Relaxed structures: Pnma GeS(100) on Pnma Mg2SiO4(100)

5 cells of GeS(100) on 3 of Mg2SiO4(100), with [011] along [010]; the film is strained by +4.3% and +1.9% in the plane and −1.7% along its normal. The learned potential PET-MAD placed the film on the substrate, for up to three pairs of terminations. DFT then relaxed up to 6 Å on each side of the interface, with the rest of the substrate held and the rest of the film rigid, and the same atoms of each slab alone.

The interface (50 Ge, 48 Mg, 96 O, 50 S and 24 Si atoms), relaxed in r2SCAN+rVV10:
268
Lattice="0 5.9408 0 -14.2181 0 0 0 0 60.48" pbc="T T F"
Mg -12.041 4.458 7.814
Mg -7.301 4.458 7.814
Mg -2.562 4.458 7.814
O -12.895 0.153 8.028
O -8.155 0.153 8.028
O -3.416 0.153 8.028
O -12.892 2.82 8.03
O -8.153 2.82 8.03
O -3.414 2.82 8.03
Si -12.243 1.486 8.703
Si -7.503 1.486 8.703
Si -2.764 1.486 8.703
O -10.654 1.486 8.861
O -5.915 1.486 8.861
O -1.175 1.486 8.861
O -10.751 4.456 9.206
O -6.012 4.456 9.206
O -1.272 4.456 9.206
Mg -9.515 0.046 9.691
Mg -4.775 0.046 9.691
Mg -0.036 0.046 9.691
Mg -9.514 2.926 9.691
Mg -4.774 2.926 9.691
Mg -0.035 2.926 9.691
O -12.95 1.485 10.222
O -8.211 1.485 10.222
O -3.471 1.485 10.222
O -13.103 4.456 10.606
O -8.364 4.456 10.606
O -3.624 4.456 10.606
Si -11.495 4.456 10.711
Si -6.756 4.456 10.711
Si -2.016 4.456 10.711
O -10.788 3.16 11.396
O -6.049 3.16 11.396
O -1.31 3.16 11.396
O -10.787 5.751 11.399
O -6.048 5.751 11.399
O -1.308 5.751 11.399
Mg -11.829 1.485 11.941
Mg -7.089 1.485 11.941
Mg -2.35 1.485 11.941
Mg -14.169 4.456 12.511
Mg -9.43 4.456 12.511
Mg -4.69 4.456 12.511
O -13.155 0.187 13.117
O -8.416 0.187 13.117
O -3.677 0.187 13.117
O -13.155 2.784 13.117
O -8.416 2.784 13.117
O -3.677 2.784 13.117
Si -13.871 1.485 13.82
O -10.747 1.485 13.845
Si -9.132 1.485 13.82
O -6.008 1.485 13.845
Si -4.392 1.485 13.82
O -1.268 1.485 13.845
O -10.532 4.456 14.222
O -5.793 4.456 14.222
O -1.053 4.456 14.222
Mg -11.848 0 14.772
Mg -7.109 0 14.772
Mg -2.37 0 14.772
Mg -11.848 2.97 14.772
Mg -7.109 2.97 14.772
Mg -2.37 2.97 14.772
O -13.165 1.485 15.321
O -8.425 1.485 15.321
O -3.686 1.485 15.321
O -12.95 4.456 15.698
Si -9.826 4.456 15.723
O -8.21 4.456 15.698
Si -5.087 4.456 15.723
O -3.471 4.456 15.698
Si -0.347 4.456 15.723
O -10.541 3.157 16.426
O -5.802 3.157 16.426
O -1.063 3.157 16.426
O -10.541 5.754 16.426
O -5.802 5.754 16.426
O -1.063 5.754 16.426
Mg -9.519 1.485 17.033
Mg -4.78 1.485 17.033
Mg -0.041 1.485 17.033
Mg -11.889 4.456 17.567
Mg -7.15 4.456 17.567
Mg -2.41 4.456 17.567
O -12.911 0.187 18.175
O -8.172 0.187 18.175
O -3.432 0.187 18.175
O -12.911 2.784 18.175
O -8.172 2.784 18.175
O -3.432 2.784 18.175
Si -12.196 1.485 18.878
O -10.58 1.485 18.903
Si -7.456 1.485 18.878
O -5.841 1.485 18.903
Si -2.717 1.485 18.878
O -1.101 1.485 18.903
O -10.795 4.456 19.28
O -6.056 4.456 19.28
O -1.316 4.456 19.28
Mg -9.479 0 19.829
Mg -4.739 0 19.829
Mg 0 0 19.829
Mg -9.479 2.97 19.829
Mg -4.739 2.97 19.829
Mg 0 2.97 19.829
O -12.902 1.485 20.378
O -8.162 1.485 20.378
O -3.423 1.485 20.378
O -13.117 4.456 20.756
Si -11.501 4.456 20.781
O -8.377 4.456 20.756
Si -6.762 4.456 20.781
O -3.638 4.456 20.756
Si -2.022 4.456 20.781
O -10.786 3.157 21.484
O -6.046 3.157 21.484
O -1.307 3.157 21.484
O -10.786 5.754 21.484
O -6.046 5.754 21.484
O -1.307 5.754 21.484
Mg -11.803 1.491 22.08
Mg -7.053 1.483 22.094
Mg -2.33 1.484 22.094
Mg -14.202 4.462 22.642
Mg -9.437 4.472 22.644
Mg -4.71 4.446 22.66
O -13.156 0.205 23.2
O -8.407 0.199 23.23
O -3.68 0.178 23.229
O -13.147 2.796 23.211
O -8.415 2.797 23.239
O -3.682 2.768 23.231
Si -13.864 1.502 23.896
Si -9.113 1.493 23.92
Si -4.38 1.472 23.931
O -10.724 1.504 24.014
O -5.993 1.476 24.01
O -1.252 1.478 23.974
O -5.831 4.448 24.392
O -1.088 4.429 24.355
O -10.561 4.542 24.388
Mg -11.875 3.038 24.9
Mg -7.117 3 24.932
Mg -2.38 2.981 24.923
Mg -11.908 5.922 24.861
Mg -2.383 5.885 24.914
Mg -7.112 5.906 24.951
O -13.105 1.495 25.394
O -8.387 1.486 25.434
O -3.635 1.465 25.431
O -12.992 4.482 25.739
O -3.506 4.429 25.751
O -8.256 4.452 25.773
Si -5.095 4.432 25.889
Si -0.372 4.435 25.863
Si -9.843 4.481 25.877
O -0.978 3.077 26.531
O -10.56 3.186 26.536
O -1.025 5.77 26.521
O -5.74 3.092 26.574
O -5.728 5.757 26.598
O -10.441 5.801 26.698
Mg -0.093 1.431 26.877
Mg -4.843 1.456 26.937
Mg -9.644 1.597 26.874
Ge -10.224 5.177 28.905
Ge -13.238 3.25 29.111
Ge -4.563 4.389 29.123
Ge -7.195 1.896 29.237
Ge -1.624 1.04 29.315
S -12.671 5.559 29.274
S -4.026 0.935 29.402
S -9.609 1.666 29.39
S -6.975 4.349 29.485
S -1.366 3.456 29.629
S -12.591 2.6 31.362
S -6.925 1.393 31.546
S -4.158 3.925 31.52
S -9.781 4.808 31.535
Ge -12.992 0.215 31.641
S -1.232 0.395 31.563
Ge -4.531 1.524 31.816
Ge -10.192 2.506 31.781
Ge -7.375 4.833 31.808
Ge -1.734 3.925 31.921
Ge -10.809 0.45 34.367
Ge -2.278 1.638 34.367
Ge -7.965 2.826 34.367
Ge -13.652 4.014 34.367
Ge -5.121 5.202 34.367
S -8.386 0.416 34.682
S -14.074 1.605 34.682
S -5.543 2.793 34.682
S -11.23 3.981 34.682
S -2.699 5.169 34.682
S -11.229 1.014 36.693
S -2.699 2.202 36.693
S -8.386 3.39 36.693
S -14.073 4.579 36.693
S -5.542 5.767 36.693
Ge -13.65 1.046 37.006
Ge -5.119 2.234 37.006
Ge -10.807 3.422 37.006
Ge -2.276 4.61 37.006
Ge -7.963 5.798 37.006
Ge -1.621 0.841 39.541
Ge -7.308 2.029 39.541
Ge -12.995 3.217 39.541
Ge -4.464 4.405 39.541
Ge -10.151 5.593 39.541
S -4.041 0.875 39.852
S -9.729 2.063 39.852
S -1.198 3.251 39.852
S -6.885 4.439 39.852
S -12.572 5.627 39.852
S -1.2 0.281 41.865
S -6.887 1.469 41.865
S -12.574 2.657 41.865
S -4.043 3.845 41.865
S -9.731 5.033 41.865
Ge -12.997 0.247 42.178
Ge -4.466 1.435 42.178
Ge -10.153 2.624 42.178
Ge -1.622 3.812 42.178
Ge -7.309 5 42.178
Ge -10.809 0.45 44.712
Ge -2.278 1.638 44.712
Ge -7.965 2.826 44.712
Ge -13.652 4.014 44.712
Ge -5.121 5.202 44.712
S -8.386 0.416 45.027
S -14.074 1.605 45.027
S -5.543 2.793 45.027
S -11.23 3.981 45.027
S -2.699 5.169 45.027
S -11.229 1.014 47.038
S -2.699 2.202 47.038
S -8.386 3.39 47.038
S -14.073 4.579 47.038
S -5.542 5.767 47.038
Ge -13.65 1.046 47.352
Ge -5.119 2.234 47.352
Ge -10.807 3.422 47.352
Ge -2.276 4.61 47.352
Ge -7.963 5.798 47.352
Ge -1.601 0.721 49.969
Ge -7.288 1.909 49.969
Ge -12.975 3.097 49.969
Ge -4.444 4.285 49.969
Ge -10.132 5.474 49.969
S -4.022 0.759 50.284
S -9.709 1.947 50.284
S -1.178 3.135 50.284
S -6.866 4.323 50.284
S -12.553 5.511 50.284
S -1.169 0.148 52.266
S -6.856 1.336 52.266
S -12.543 2.524 52.266
S -4.012 3.712 52.266
S -9.7 4.901 52.266
Ge -12.956 0.115 52.583
Ge -4.425 1.303 52.583
Ge -10.112 2.491 52.583
Ge -1.581 3.679 52.583
Ge -7.269 4.867 52.583

The strained slab of Pnma GeS(100) alone (50 Ge and 50 S atoms), relaxed in r2SCAN+rVV10:
100
Lattice="0 5.9408 0 -14.2181 0 0 0 0 38.4" pbc="T T F"
Ge -1.6 0.837 7.503
Ge -7.288 2.026 7.502
Ge -12.974 3.214 7.502
Ge -4.443 4.402 7.502
Ge -10.13 5.59 7.503
S -4.027 0.87 7.796
S -9.714 2.058 7.796
S -1.183 3.244 7.796
S -6.87 4.434 7.795
S -12.557 5.622 7.796
S -1.192 0.291 9.804
S -6.881 1.48 9.804
S -12.566 2.667 9.803
S -4.036 3.856 9.803
S -9.724 5.045 9.805
Ge -12.985 0.255 10.106
Ge -4.455 1.444 10.107
Ge -10.141 2.632 10.107
Ge -1.611 3.82 10.106
Ge -7.298 5.008 10.106
Ge -10.816 0.561 12.712
Ge -2.285 1.749 12.712
Ge -7.972 2.937 12.712
Ge -13.659 4.125 12.712
Ge -5.128 5.314 12.712
S -8.393 0.528 13.027
S -14.081 1.716 13.027
S -5.55 2.904 13.027
S -11.237 4.092 13.027
S -2.706 5.28 13.027
S -11.237 1.125 15.038
S -2.706 2.313 15.038
S -8.393 3.502 15.038
S -14.08 4.69 15.038
S -5.549 5.878 15.038
Ge -13.657 1.157 15.352
Ge -5.127 2.345 15.352
Ge -10.814 3.533 15.352
Ge -2.283 4.721 15.352
Ge -7.97 5.909 15.352
Ge -1.628 0.952 17.887
Ge -7.315 2.14 17.887
Ge -13.002 3.328 17.887
Ge -4.471 4.516 17.887
Ge -10.159 5.705 17.887
S -4.048 0.986 18.198
S -9.736 2.174 18.198
S -1.205 3.362 18.198
S -6.892 4.55 18.198
S -12.579 5.739 18.198
S -1.207 0.392 20.21
S -6.894 1.58 20.21
S -12.581 2.768 20.21
S -4.051 3.957 20.21
S -9.738 5.145 20.21
Ge -13.004 0.359 20.523
Ge -4.473 1.547 20.523
Ge -10.16 2.735 20.523
Ge -1.629 3.923 20.523
Ge -7.317 5.111 20.523
Ge -10.816 0.561 23.057
Ge -2.285 1.749 23.057
Ge -7.972 2.937 23.057
Ge -13.659 4.125 23.057
Ge -5.128 5.314 23.057
S -8.393 0.528 23.372
S -14.081 1.716 23.372
S -5.55 2.904 23.372
S -11.237 4.092 23.372
S -2.706 5.28 23.372
S -11.237 1.125 25.383
S -2.706 2.313 25.383
S -8.393 3.502 25.383
S -14.08 4.69 25.383
S -5.549 5.878 25.383
Ge -13.657 1.157 25.697
Ge -5.127 2.345 25.697
Ge -10.814 3.533 25.697
Ge -2.283 4.721 25.697
Ge -7.97 5.909 25.697
Ge -1.608 0.832 28.315
Ge -7.295 2.021 28.315
Ge -12.982 3.209 28.315
Ge -4.452 4.397 28.315
Ge -10.139 5.585 28.315
S -4.029 0.87 28.629
S -9.716 2.058 28.629
S -1.186 3.246 28.629
S -6.873 4.434 28.629
S -12.56 5.623 28.629
S -1.176 0.259 30.612
S -6.863 1.448 30.612
S -12.55 2.636 30.612
S -4.02 3.824 30.612
S -9.707 5.012 30.612
Ge -12.963 0.226 30.928
Ge -4.432 1.414 30.928
Ge -10.12 2.602 30.928
Ge -1.589 3.791 30.928
Ge -7.276 4.979 30.928
